Relaxed surfaces of PdCo3 (P4/nmm)

Miller indices refer to the conventional cell with roughly a = 2.6 Å, c = 14.1 Å. A slab's termination, or an adsorbate's site, needn't be the most stable one. Unless it was free, the lattice is the bulk crystal's, which may come from another functional.

A (001) slab (6 Co and 2 Pd atoms, net moment 11.1 μB), relaxed in RPBE:
8
Lattice="2.6575 0 0 0 2.6575 0 0 0 26.2205" pbc="T T F"
Pd 1.993 1.993 7.156
Co 0.664 0.664 9.036
Co 1.993 1.993 10.648
Co 0.664 0.664 12.303
Co 1.993 1.993 13.918
Co 0.664 0.664 15.573
Co 1.993 1.993 17.185
Pd 0.664 0.664 19.064

A (001) slab with H added as an adsorbate (24 Co, 1 H and 8 Pd atoms, net moment 44.4 μB), relaxed in RPBE with the first 24 atoms held:
33
Lattice="5.3149 0 0 0 5.3149 0 0 0 26.2205" pbc="T T F"
Pd 1.993 1.993 5.906
Pd 4.651 1.993 5.906
Pd 1.993 4.651 5.906
Pd 4.651 4.651 5.906
Co 0.664 0.664 7.786
Co 3.322 0.664 7.786
Co 0.664 3.322 7.786
Co 3.322 3.322 7.786
Co 1.993 1.993 9.398
Co 4.651 1.993 9.398
Co 1.993 4.651 9.398
Co 4.651 4.651 9.398
Co 0.664 0.664 11.053
Co 3.322 0.664 11.053
Co 0.664 3.322 11.053
Co 3.322 3.322 11.053
Co 1.993 1.993 12.668
Co 4.651 1.993 12.668
Co 1.993 4.651 12.668
Co 4.651 4.651 12.668
Co 0.664 0.664 14.323
Co 3.322 0.664 14.323
Co 0.664 3.322 14.323
Co 3.322 3.322 14.323
Co 1.993 1.993 15.92
Co 4.651 1.993 15.928
Co 1.993 4.651 15.928
Co 4.651 4.651 15.928
Pd 0.661 0.661 17.826
Pd 3.326 0.661 17.826
Pd 0.661 3.326 17.826
Pd 3.326 3.326 17.826
H 1.993 1.993 18.336

A (001) slab with H added as an adsorbate (24 Co, 1 H and 8 Pd atoms, net moment 44.4 μB), relaxed in RPBE with the first 24 atoms held:
33
Lattice="5.3149 0 0 0 5.3149 0 0 0 26.2205" pbc="T T F"
Pd 1.993 1.993 5.906
Pd 4.651 1.993 5.906
Pd 1.993 4.651 5.906
Pd 4.651 4.651 5.906
Co 0.664 0.664 7.786
Co 3.322 0.664 7.786
Co 0.664 3.322 7.786
Co 3.322 3.322 7.786
Co 1.993 1.993 9.398
Co 4.651 1.993 9.398
Co 1.993 4.651 9.398
Co 4.651 4.651 9.398
Co 0.664 0.664 11.053
Co 3.322 0.664 11.053
Co 0.664 3.322 11.053
Co 3.322 3.322 11.053
Co 1.993 1.993 12.668
Co 4.651 1.993 12.668
Co 1.993 4.651 12.668
Co 4.651 4.651 12.668
Co 0.664 0.664 14.323
Co 3.322 0.664 14.323
Co 0.664 3.322 14.323
Co 3.322 3.322 14.323
Co 2.037 1.993 15.923
Co 4.606 1.993 15.923
Co 1.993 4.651 15.934
Co 4.65 4.651 15.934
Pd 0.664 0.678 17.825
Pd 3.322 0.662 17.816
Pd 0.664 3.309 17.825
Pd 3.322 3.324 17.816
H 0.664 4.651 18.922
